Relaxed structures: amorphous Si92B8 oxynitride with 60% N

A learned potential made each cell by melting and quenching, and DFT then relaxed it at 0 K.

A cell of the glass, with its volume free (B3N35O24Si36), relaxed in r2SCAN+rVV10:
98
Lattice="10.4152 0 0 0 10.4152 0 0 0 10.4152" pbc="T T T"
N 7.814 1.426 0.124
Si 3.445 6.812 0.051
Si 6.186 2.092 0.237
O 2.311 1.893 0.313
Si 6.355 6.612 0.251
O 6.301 3.624 0.713
O 10.338 5.536 0.796
N 3.334 9.759 0.785
Si 7.792 4.244 0.919
Si 4.987 10.077 0.886
N 1.976 7.193 1.025
Si 1.848 8.902 1
O 10.273 2.155 1.101
N 4.905 7.066 1.131
N 5.106 1.304 1.274
N 7.55 5.87 1.265
Si 1.379 2.349 1.566
Si 0.569 6.56 1.874
O 1.718 3.866 1.983
N 9.57 7.546 2.206
O 5.633 9.409 2.202
O 8.28 3.466 2.264
N 1.157 9.368 2.487
Si 5.255 7.893 2.643
Si 8.079 6.728 2.661
O 1.604 1.484 2.909
Si 4.96 1.371 2.993
N 8.814 10.089 2.982
O 6.731 7.483 3.143
Si 10.005 8.941 3.137
O 4.3 2.827 3.207
Si 2.102 0.063 3.45
Si 1.886 4.565 3.441
Si 7.305 3.152 3.528
O 3.407 5.191 3.452
N 0.8 5.873 3.472
N 6.625 1.56 3.566
N 3.856 0.26 3.76
N 6.254 4.515 3.886
Si 7.886 0.476 3.989
Si 4.594 4.203 3.963
O 4.27 8.04 3.962
N 8.468 6.032 4.188
O 1.555 3.453 4.581
Si 10.052 6.481 4.64
N 10.166 8.201 4.755
N 8.258 3.443 4.912
Si 3.689 9.319 4.876
N 1.978 9.656 4.951
Si 7.443 4.978 5.092
O 4.289 4.019 5.52
N 8.26 0.67 5.625
Si 0.83 8.852 5.937
Si 8.625 2.372 6.134
Si 1.466 3.127 6.173
N 9.983 5.931 6.321
O 3.979 6.625 6.5
N 10.262 2.561 6.631
N 3.904 9.362 6.612
Si 3.764 5.007 6.675
O 5.039 1.346 6.781
N 2.084 4.673 6.775
N 7.168 5.546 6.775
N 2.143 1.616 6.857
N 1.601 7.61 6.941
Si 8.586 9.915 6.92
N 10.368 10.029 6.934
Si 8.571 6.513 7.099
Si 3.609 0.627 7.176
Si 1.055 5.976 7.222
O 7.46 2.673 7.258
Si 0.501 1.177 7.448
Si 3.326 7.862 7.444
N 8.345 8.192 7.359
Si 6.36 1.561 7.724
N 4.86 4.548 7.872
B 6.166 5.257 7.878
N 7.416 0.19 8.009
O 0.719 5.41 8.746
O 3.444 0.486 8.777
O 8.928 6.406 8.879
N 10.211 1.21 9.051
O 5.692 2.066 9.113
N 3.514 7.67 9.057
Si 8.452 8.04 9.098
B 4.741 5.054 9.216
N 6.096 5.634 9.313
B 10.299 10.231 9.642
Si 9.893 5.211 9.724
Si 7.558 10.383 9.705
N 9.073 9.439 9.791
N 8.877 3.865 9.968
O 7.182 7.863 10.039
Si 2.558 0.42 10.095
O 3.683 5.197 10.066
N 1.151 9.811 10.087
O 6.019 9.936 10.068
Si 9.331 2.191 10.196

A cell of the glass, with its volume free (B3N37O25Si38), relaxed in r2SCAN+rVV10:
103
Lattice="10.5208 0 0 0 10.5208 0 0 0 10.5208" pbc="T T T"
Si 6.545 5.617 0.026
N 1.382 5.694 0.04
N 2.033 1.129 0.111
Si 0.371 1.66 0.13
N 8.28 5.554 0.061
B 0.47 4.616 0.438
N 8.024 2.874 0.452
Si 3.201 8.211 0.521
Si 8.497 1.218 0.57
N 4.671 2.538 0.739
N 6.872 0.552 0.78
N 4.792 8.641 0.82
Si 2.83 5.349 0.884
Si 8.625 4.249 1.264
N 2.176 9.326 1.448
O 9.921 1.353 1.502
Si 2.851 0.497 1.559
N 10.182 4.85 1.623
O 5.965 5.827 1.579
N 3.417 6.779 1.59
Si 5.564 1.547 1.695
O 2.437 3.992 1.655
Si 5.142 7.242 1.807
O 10.392 7.678 1.862
B 5.082 9.445 1.948
N 4.489 0.225 2.047
Si 0.801 8.907 2.246
Si 9.964 6.267 2.644
N 2.235 1.455 2.841
O 8.027 4.161 2.794
N 5.806 8.525 2.876
Si 2.606 3.126 3.012
N 6.021 2.318 3.198
N 0.438 9.896 3.496
B 5.362 3.564 3.59
N 8.535 6.508 3.621
O 1.259 3.531 3.79
O 0.616 6.126 3.752
O 8.317 1.136 3.911
N 3.942 3.76 3.851
Si 7.613 5.098 4.084
Si 1.6 0.531 4.16
N 5.971 4.73 4.238
Si 9.534 0.093 4.298
Si 6.697 9.08 4.252
N 8.499 9.225 4.419
Si 6.792 1.446 4.457
Si 0.921 4.814 4.644
N 5.897 10.499 4.785
O 2.912 10.399 4.879
Si 8.497 7.6 5.034
N 0.256 1.139 5.083
Si 4.498 4.887 5.143
N 6.753 7.779 5.381
O 2.173 5.354 5.459
O 8.023 5.075 5.704
N 4.192 6.515 5.732
Si 4.37 10.463 5.667
N 10.397 4.094 5.758
O 6.915 2.248 5.881
Si 0.56 2.491 6.124
O 2.192 2.627 6.191
N 9.679 7.081 6.22
Si 5.326 7.642 6.305
O 4.397 1.349 6.451
O 4.435 3.999 6.521
Si 9.43 5.313 6.512
Si 2.636 6.483 6.508
N 4.383 9.086 6.733
N 1.84 8.017 6.826
Si 3.622 2.68 6.974
O 8.382 0.539 7.171
Si 0.143 8.058 7.342
Si 7.424 1.836 7.37
O 10.368 9.652 7.484
N 0.084 2.055 7.692
O 5.766 7.132 7.752
Si 2.955 8.956 7.829
O 2.331 5.75 7.946
Si 9.776 0.543 8.043
O 2.503 10.512 8.136
N 8.258 3.084 8.186
N 9.753 5.067 8.164
Si 9.894 3.39 8.589
O 8.186 7.385 8.574
N 3.579 2.59 8.688
N 6.434 1.623 8.782
Si 6.68 7.873 8.824
N 0.116 7.342 8.929
O 6.64 9.46 8.991
Si 9.225 6.324 9.232
Si 1.665 6.638 9.171
Si 3.121 1.035 9.277
N 2.802 7.993 9.376
Si 7.165 3.057 9.481
N 6.035 4.29 9.602
O 4.419 0.136 9.734
Si 6.056 0.262 9.734
N 9.607 0.757 9.754
Si 4.492 3.504 9.927
N 0.191 3.36 10.147
O 6.169 7.102 10.112
O 3.795 4.942 10.198

A cell of the glass, with its volume free (B4N36O24Si36), relaxed in r2SCAN+rVV10:
100
Lattice="10.6172 0 0 0 10.6172 0 0 0 10.6172" pbc="T T T"
O 1.083 0.289 0.073
N 5.273 2.59 0.051
Si 5.569 4.273 0.124
O 7.975 6.938 0.081
N 3.873 4.871 0.163
Si 7.972 10.369 0.169
N 5.254 7.866 0.356
N 8.766 1.341 0.452
Si 1.662 1.624 0.725
O 0.558 5.636 0.795
N 7.035 4.642 1.11
Si 6.651 7.795 1.208
O 10.123 7.905 1.308
O 7.541 9.167 1.271
Si 4.752 2.064 1.644
N 3.01 1.733 1.812
N 0.484 2.141 1.915
Si 3.685 4.834 1.881
Si 9.496 1.53 2.02
Si 10.576 6.521 2.019
N 5.89 0.955 2.092
O 4.819 3.697 2.241
N 2.21 4.312 2.559
Si 7.563 5.399 2.56
N 6.539 6.815 2.627
O 9.495 10.613 2.627
N 9.262 5.718 2.692
Si 1.897 2.66 2.783
O 8.333 2.309 2.854
N 3.758 6.229 2.944
O 1.075 6.736 3.18
Si 6.927 1.476 3.261
Si 2.238 5.665 3.599
B 8.793 10.107 3.706
Si 5.193 6.714 3.8
N 7.659 4.637 4.111
O 3.094 8.945 4.173
N 7.671 0.226 4.29
N 5.921 2.451 4.309
Si 9.302 5.025 4.285
O 1.896 2.382 4.373
O 10.268 3.733 4.493
N 9.425 9.049 4.484
B 4.456 9.257 4.494
N 5.319 8.165 4.762
Si 6.303 3.99 4.866
N 5.289 5.39 4.925
N 4.4 0.014 5.01
Si 1.083 3.472 5.24
N 1.824 5.052 5.191
N 9.852 6.233 5.431
Si 2.749 10.019 5.362
O 1.188 10.431 5.401
Si 5.303 1.396 5.521
B 7.98 0.744 5.625
Si 9.07 7.802 5.639
Si 10.279 9.924 5.73
Si 0.854 6.175 6.029
O 7.538 7.523 5.996
N 9.423 0.75 6.08
O 4.065 2.231 6.241
N 6.917 1.355 6.384
Si 6.009 7.995 6.391
N 6.374 4.009 6.65
Si 5.533 5.467 6.622
O 0.804 2.78 6.675
O 3.031 9.372 6.828
N 9.939 8.645 6.857
O 8.911 3.161 6.982
Si 10.042 1.984 7.11
N 1.501 6.991 7.23
Si 7.344 2.77 7.294
O 6.074 9.385 7.258
N 5.327 6.847 7.405
Si 3.722 2.004 7.808
Si 0.39 7.962 8.009
O 2.527 0.934 8.142
Si 2.626 9.905 8.292
N 5.072 1.174 8.357
O 3.546 3.512 8.394
Si 5.517 10.152 8.56
N 1.048 9.427 8.675
N 10.115 1.495 8.773
N 7.445 2.514 8.974
O 1.465 4.938 9.148
N 4.025 9.41 9.226
N 10.237 6.995 9.28
O 6.415 4.976 9.449
Si 0.017 10.555 9.491
Si 6.135 1.638 9.605
Si 8.982 2.468 9.73
Si 2.739 4.079 9.696
N 6.619 10.602 9.803
N 9.296 4.33 9.885
Si 0.102 5.416 9.866
N 9.278 9.56 9.979
O 1.954 2.769 10.249
B 4.519 8.542 10.16
Si 7.811 5.18 10.305
Si 9.437 7.937 10.457

A cell of the glass, with its volume free (B3N35O24Si36), relaxed in r2SCAN+rVV10:
98
Lattice="10.5005 0 0 0 10.5005 0 0 0 10.5005" pbc="T T T"
N 9.29 1.117 0.031
Si 3.451 9.727 0.283
Si 1.315 5.473 0.363
N 4.868 0.218 0.544
Si 7.942 1.906 0.735
O 6.193 5.326 0.826
N 0.129 9.341 0.753
N 1.295 1.642 0.979
Si 10.469 0.505 1.134
N 8.539 3.537 1.116
N 1.131 6.741 1.545
N 2.746 9.132 1.625
N 1.397 4.262 1.652
Si 1.276 8.453 1.867
Si 5.618 0.656 1.995
N 7.333 1.04 2.072
Si 1.571 2.691 2.274
Si 6.105 5.67 2.41
O 6.628 7.238 2.368
O 9.917 0.56 2.65
O 4.864 1.96 2.614
Si 0.934 5.54 2.744
Si 8.742 4.196 2.751
O 5.548 9.771 2.813
O 4.533 5.614 2.851
O 9.809 5.421 3.016
Si 6.579 8.606 3.22
Si 8.44 0.368 3.279
N 7.148 4.644 3.404
O 0.659 8.584 3.414
O 8.036 9.283 3.405
O 9.533 2.985 3.513
N 1.891 2.301 3.786
O 2.017 5.455 3.96
Si 4.738 2.212 4.22
Si 3.625 5.185 4.161
O 4.157 3.71 4.547
N 5.872 8.168 4.685
O 3.925 0.93 4.764
Si 4.19 7.87 4.785
N 8.448 1.056 4.871
N 6.285 2.303 4.947
N 2.866 8.68 4.909
Si 1.251 8.996 4.891
Si 6.958 3.922 5.026
Si 2.344 1.291 5.069
Si 9.431 2.488 5.091
O 1.216 0.099 5.245
N 4.143 6.266 5.332
B 7.024 1.104 5.384
N 8.532 3.757 5.731
O 0.203 8.228 6.025
O 0.235 2.499 6.059
Si 6.428 8.767 6.144
N 6.454 0.035 6.222
N 6.526 4.893 6.458
N 2.724 1.971 6.713
N 8.083 8.778 6.78
Si 9.443 7.813 6.938
Si 4.329 6.509 6.979
Si 8.185 4.74 7.081
N 5.437 7.854 7.244
Si 1.3 2.781 7.267
B 5.516 4.253 7.317
N 9.115 6.155 7.371
O 1.725 4.34 7.572
O 2.954 7.094 7.623
Si 7.557 10.258 7.57
N 5.628 2.864 7.683
N 4.407 5 7.794
N 8.315 1.265 7.901
Si 4.048 2.045 7.881
O 4.656 0.667 8.436
Si 7.15 2.513 8.481
N 8.185 3.878 8.646
O 10.377 10.181 8.558
N 0.641 2.135 8.731
Si 2.977 4.5 8.666
O 9.703 7.96 8.776
Si 9.748 1.163 8.879
Si 5.586 8.327 8.911
N 6.657 9.707 8.99
Si 9.431 6.361 9.076
N 3.192 2.851 9.244
Si 2.886 7.339 9.218
O 1.478 8.044 9.444
O 6.14 7.001 9.628
Si 0.257 9.027 9.611
Si 5.732 0.523 9.66
N 4.056 8.495 9.671
O 2.462 0.195 9.769
Si 1.951 1.75 9.849
N 10.445 5.17 9.838
N 2.68 5.713 9.85
N 6.709 1.909 10.018
Si 8.874 4.44 10.223
N 8.223 6.038 10.232
B 6.82 6.162 10.409

A cell of the glass, with its volume free (B3N37O25Si38), relaxed in r2SCAN+rVV10:
103
Lattice="11.0972 0 0 0 11.0972 0 0 0 11.0972" pbc="T T T"
O 8.231 8.122 0.148
Si 10.746 4.264 0.192
N 0.426 5.851 0.17
O 10.94 10.247 0.169
O 1.696 0.959 0.396
Si 4.874 1.9 0.639
Si 6.701 7.702 0.561
Si 1.402 10.468 0.642
N 8.246 10.957 0.559
Si 4.343 6.145 0.715
N 1.158 3.563 0.783
Si 1.755 5.145 1.013
Si 1.786 2.172 1.396
O 9.748 3.791 1.408
O 3.553 2.668 1.537
O 5.855 1.12 1.599
O 3.849 7.354 1.811
N 4.965 5.026 1.932
Si 7.377 0.429 1.957
O 7.474 4.52 1.956
N 6.732 7.286 2.207
O 1.652 10.237 2.25
O 8.162 1.861 2.416
Si 8.553 3.444 2.492
Si 3.764 4.079 2.574
N 2.419 5.228 2.586
Si 6.467 5.591 2.611
N 7.055 10.202 2.86
N 1.513 1.696 2.994
Si 3.109 6.767 3.153
Si 7.181 8.659 3.318
Si 1.894 0.089 3.537
O 1.97 7.811 3.693
O 3.529 0.315 3.956
O 8.747 8.342 4.051
N 3.573 3.382 4.158
N 8.727 3.893 4.221
Si 1.705 2.747 4.322
N 0.378 3.751 4.281
N 6.422 5.384 4.293
N 4.003 6.299 4.567
O 11.083 6.447 4.626
O 0.882 10.761 4.716
N 6.414 8.117 4.788
Si 3.906 1.586 4.941
Si 0.87 7.763 4.877
Si 10.036 3.295 5.122
Si 5.602 6.696 5.132
O 9.914 1.718 5.344
Si 7.645 4.743 5.306
Si 3.497 4.834 5.355
Si 0.404 5.09 5.402
Si 8.062 7.876 5.437
N 2.377 1.877 5.645
O 5.28 1.504 5.739
N 1.962 5.109 5.955
N 8.244 6.248 6.113
N 0.679 8.597 6.208
Si 0.345 10.221 6.225
N 6.812 3.669 6.501
N 10.417 4.349 6.498
N 9.844 10.59 6.736
Si 9.342 1.139 6.762
Si 6.458 1.922 6.883
N 3.999 4.295 6.933
N 5.757 6.375 6.851
N 7.688 0.703 6.979
N 7.922 8.564 7.052
O 1.126 0.09 7.288
Si 1.975 1.445 7.261
Si 5.611 4.711 7.34
Si 7.327 6.968 7.441
Si 2.304 4.381 7.524
Si 8.438 10.118 7.604
N 1.419 2.915 7.847
N 9.806 2.278 7.923
O 3.311 1.049 8.027
Si 10.979 3.729 8.089
N 5.687 2.032 8.451
N 1.271 5.222 8.545
N 5.122 10.319 8.762
Si 4.577 0.79 8.95
N 5.938 4.713 9.017
O 7.275 6.729 9.041
N 8.713 10.164 9.348
O 1.737 7.657 9.386
Si 9.328 2.537 9.502
Si 6.275 3.155 9.6
N 10.235 3.954 9.703
B 6.292 5.955 9.658
O 7.801 2.758 9.932
Si 1.545 6.096 9.91
B 5.424 9.687 9.851
B 2.111 8.663 10.094
O 4.211 1.066 10.545
O 10.067 1.456 10.465
Si 7.78 9.622 10.702
Si 9.638 11.037 10.674
N 5.752 6.487 10.883
N 6.104 9.194 10.915
N 2.509 9.604 10.864
O 5.554 3.167 11.048
N 2.948 5.686 10.96
